Relaxed structures: ZnGa2Po4

The Zn and Ga atoms of ZnGa2Po4 were arranged in different patterns on the sites that they share. All patterns used one cell of 14 atoms with 6 of these sites, and the atoms and the lattice relaxed.

ZnGa2Po4 (C2), relaxed in PBEsol (VASP):
{"group": "C2", "cell": {"a": 8.628, "b": 12.144, "c": 6.106, "beta": 134.93}, "sites": [["Ga", "2a", 0, 0.4998, 0], ["Ga", "2b", 0, 0.25, 0.5], ["Po", "4c", 0.2247, 0.8634, 0.5], ["Po", "4c", 0.2249, 0.6367, 0.9503], ["Zn", "2a", 0, 0, 0]]}

ZnGa2Po4 (Fmm2), relaxed in PBEsol (VASP):
{"group": "Fmm2", "cell": {"a": 8.593, "b": 8.618, "c": 12.189}, "sites": [["Ga", "8b", 0.25, 0.25, 0.0001], ["Po", "8c", 0, 0.2249, 0.3613], ["Po", "8d", 0.2242, 0, 0.1385], ["Zn", "4a", 0, 0, 0.7501]]}
